Relaxed structures: P4/nmm BiOCl(001) on Pa-3 MgSe2(100)

5 cells of BiOCl(001) on 2 of MgSe2(100), with [2-10] along [011]; the film is strained by +4.6% and +4.6% in the plane and −6.2% along its normal. The learned potential PET-MAD placed the film on the substrate, for up to three pairs of terminations. DFT then relaxed up to 6 Å on each side of the interface, with the rest of the substrate held and the rest of the film rigid, and the same atoms of each slab alone.

The interface (30 Bi, 30 Cl, 24 Mg, 30 O and 48 Se atoms), relaxed in r2SCAN+rVV10:
162
Lattice="6.4411 6.4411 0 -6.4411 6.4411 0 0 0 51.84" pbc="T T F"
Se -0.71 0.814 6.631
Se -2.513 4.031 6.627
Se 3.928 4.031 6.627
Se -0.71 7.255 6.631
Mg -0.119 3.251 7.558
Mg -3.104 6.468 7.558
Mg 3.337 6.468 7.558
Mg -0.119 9.692 7.558
Se 2.534 2.607 7.949
Se 2.534 9.049 7.949
Se -5.755 5.831 7.951
Se 0.686 5.831 7.951
Se -0.709 2.509 9.982
Se -2.512 5.727 9.984
Se 3.929 5.727 9.984
Se -0.709 8.95 9.982
Mg 3.185 3.2 10.575
Mg -6.407 6.424 10.578
Mg 0.034 6.424 10.578
Mg 3.185 9.642 10.575
Se 0.686 3.907 11.303
Se -3.907 7.127 11.303
Se 2.534 7.127 11.303
Se 0.686 10.348 11.303
Se -0.686 0.686 13.151
Se -2.534 3.907 13.151
Se 3.907 3.907 13.151
Se -0.686 7.127 13.151
Mg 0 3.22 13.837
Mg -3.22 6.441 13.837
Mg 3.22 6.441 13.837
Mg 0 9.662 13.837
Se 2.534 2.534 14.523
Se -5.755 5.755 14.523
Se 0.686 5.755 14.523
Se 2.534 8.976 14.523
Se -0.686 2.534 16.371
Se -2.534 5.755 16.371
Se 3.907 5.755 16.371
Se -0.686 8.976 16.371
Mg 0 0 17.058
Mg -3.22 3.22 17.058
Mg 3.22 3.22 17.058
Mg 0 6.441 17.058
Se 0.686 3.907 17.744
Se -3.907 7.127 17.744
Se 2.534 7.127 17.744
Se 0.686 10.348 17.744
Se -0.676 0.695 19.591
Se -2.515 3.912 19.589
Se 3.904 3.918 19.567
Se -0.688 7.138 19.565
Mg 0 3.209 20.339
Mg -3.181 6.431 20.312
Mg 3.233 6.426 20.293
Mg -0.026 9.663 20.258
Se -5.734 5.74 20.927
Se -3.882 8.96 20.936
Se 2.519 8.97 20.911
Se 0.671 5.774 20.966
Se -0.681 9.029 22.835
Se 3.971 5.841 22.858
Se -0.666 2.614 22.958
Se -2.538 5.775 22.985
Mg -6.381 6.447 23.413
Mg 0.087 6.567 23.43
Mg -3.188 9.692 23.41
Mg 3.108 9.686 23.358
Se 0.867 4.127 23.985
Se -3.984 7.265 24.143
Se 2.581 7.196 24.235
Se 0.64 10.376 24.276
Cl -2.851 9.571 26.213
Cl 5.177 6.419 26.297
Cl 0.241 7.5 26.303
Cl -0.855 3.783 26.617
Cl -4.238 4.991 26.676
Bi -0.547 10.281 27.696
Bi 0.698 1.181 27.835
Bi 2.063 5.107 27.804
Bi -1.78 6.374 27.84
Bi 3.393 9.085 27.846
O 1.446 3.261 28.944
O 4.003 4.529 28.902
O -1.214 8.36 28.937
O -1.143 1.847 28.995
O 0.075 5.755 28.981
O 2.67 6.99 28.969
O -3.761 7.075 29.021
O 1.397 9.581 28.993
O 0.129 12.222 28.987
O -2.474 4.408 29.087
Bi -3.085 8.937 30.143
Bi -0.465 3.85 30.188
Bi -4.417 5.114 30.185
Bi 4.596 6.379 30.163
Bi 0.799 7.743 30.153
Cl 0.742 1.241 31.433
Cl 2.03 5.106 31.433
Cl -1.835 6.394 31.433
Cl 3.318 8.971 31.433
Cl -0.546 10.259 31.433
Cl -0.547 3.817 33.444
Cl -4.412 5.106 33.444
Cl 4.606 6.394 33.444
Cl 0.741 7.682 33.444
Cl -3.123 8.97 33.444
Bi 0.737 1.238 34.709
Bi 2.025 5.103 34.709
Bi -1.839 6.391 34.709
Bi 3.313 8.967 34.709
Bi -0.551 10.255 34.709
O -1.192 1.883 35.89
O 1.384 3.169 35.888
O -2.481 4.458 35.888
O 3.961 4.459 35.89
O 0.096 5.747 35.89
O -3.769 7.036 35.89
O 2.672 7.034 35.888
O -1.193 8.322 35.888
O 1.384 9.612 35.89
O 0.096 12.187 35.888
Bi -0.549 3.814 37.068
Bi -4.414 5.102 37.068
Bi 4.604 6.39 37.068
Bi 0.739 7.678 37.068
Bi -3.126 8.966 37.068
Cl 0.742 1.241 38.332
Cl 2.03 5.106 38.332
Cl -1.835 6.394 38.332
Cl 3.318 8.971 38.332
Cl -0.546 10.259 38.332
Cl -0.547 3.817 40.342
Cl -4.412 5.106 40.342
Cl 4.606 6.394 40.342
Cl 0.741 7.682 40.342
Cl -3.123 8.97 40.342
Bi 0.592 1.204 41.623
Bi 1.881 5.069 41.623
Bi -1.984 6.357 41.623
Bi 3.169 8.933 41.623
Bi -0.696 10.222 41.623
O -1.259 1.88 42.798
O 1.325 3.148 42.795
O -2.54 4.436 42.795
O 3.894 4.457 42.798
O 0.029 5.745 42.798
O -3.836 7.033 42.798
O 2.613 7.012 42.795
O -1.252 8.301 42.795
O 1.317 9.61 42.798
O 0.037 12.165 42.795
Bi -0.77 3.737 43.984
Bi -4.634 5.025 43.984
Bi 4.383 6.313 43.984
Bi 0.519 7.601 43.984
Bi -3.346 8.89 43.984
Cl 0.833 1.297 45.323
Cl 2.122 5.161 45.323
Cl -1.743 6.449 45.323
Cl 3.41 9.026 45.323
Cl -0.455 10.314 45.323

The strained slab of P4/nmm BiOCl(001) alone (30 Bi, 30 Cl and 30 O atoms), relaxed in r2SCAN+rVV10:
90
Lattice="6.4411 6.4411 0 -6.4411 6.4411 0 0 0 32" pbc="T T F"
Cl -0.428 3.858 6.566
Cl -4.294 5.14 6.568
Cl 4.731 6.428 6.566
Cl 0.866 7.719 6.565
Cl -2.998 9.009 6.568
Bi 0.57 1.114 7.902
Bi 1.856 4.982 7.902
Bi -2.003 6.27 7.904
Bi 3.145 8.849 7.906
Bi -0.72 10.137 7.903
O -1.21 1.833 9.089
O 1.361 3.138 9.089
O -2.505 4.425 9.09
O 3.942 4.41 9.091
O 0.074 5.699 9.09
O -3.787 6.987 9.091
O 2.647 7.001 9.087
O -1.216 8.291 9.088
O 1.367 9.562 9.092
O 0.072 12.155 9.089
Bi -0.657 3.727 10.263
Bi -4.522 5.019 10.264
Bi 4.492 6.306 10.264
Bi 0.629 7.596 10.265
Bi -3.236 8.882 10.265
Cl 0.789 1.231 11.546
Cl 2.077 5.095 11.546
Cl -1.788 6.384 11.546
Cl 3.365 8.96 11.546
Cl -0.499 10.248 11.546
Cl -0.5 3.807 13.556
Cl -4.364 5.095 13.556
Cl 4.653 6.383 13.556
Cl 0.788 7.672 13.556
Cl -3.076 8.96 13.556
Bi 0.784 1.227 14.821
Bi 2.072 5.092 14.821
Bi -1.793 6.38 14.821
Bi 3.36 8.957 14.821
Bi -0.504 10.245 14.821
O -1.145 1.872 16.002
O 1.431 3.159 16
O -2.434 4.447 16
O 4.008 4.449 16.002
O 0.143 5.737 16.002
O -3.722 7.025 16.002
O 2.719 7.024 16
O -1.146 8.312 16
O 1.431 9.601 16.002
O 0.143 12.176 16
Bi -0.502 3.803 17.18
Bi -4.367 5.091 17.18
Bi 4.651 6.379 17.18
Bi 0.786 7.668 17.18
Bi -3.079 8.956 17.18
Cl 0.789 1.231 18.444
Cl 2.077 5.095 18.444
Cl -1.788 6.384 18.444
Cl 3.365 8.96 18.444
Cl -0.499 10.248 18.444
Cl -0.5 3.807 20.454
Cl -4.364 5.095 20.454
Cl 4.653 6.383 20.454
Cl 0.788 7.672 20.454
Cl -3.076 8.96 20.454
Bi 0.639 1.193 21.735
Bi 1.928 5.058 21.735
Bi -1.937 6.346 21.735
Bi 3.216 8.923 21.735
Bi -0.649 10.211 21.735
O -1.212 1.87 22.91
O 1.372 3.137 22.907
O -2.493 4.426 22.907
O 3.941 4.446 22.91
O 0.076 5.734 22.91
O -3.789 7.023 22.91
O 2.66 7.002 22.907
O -1.205 8.29 22.907
O 1.364 9.599 22.91
O 0.083 12.155 22.907
Bi -0.723 3.726 24.096
Bi -4.587 5.014 24.096
Bi 4.43 6.303 24.096
Bi 0.566 7.591 24.096
Bi -3.299 8.879 24.096
Cl 0.88 1.286 25.435
Cl 2.169 5.151 25.435
Cl -1.696 6.439 25.435
Cl 3.457 9.015 25.435
Cl -0.408 10.303 25.435
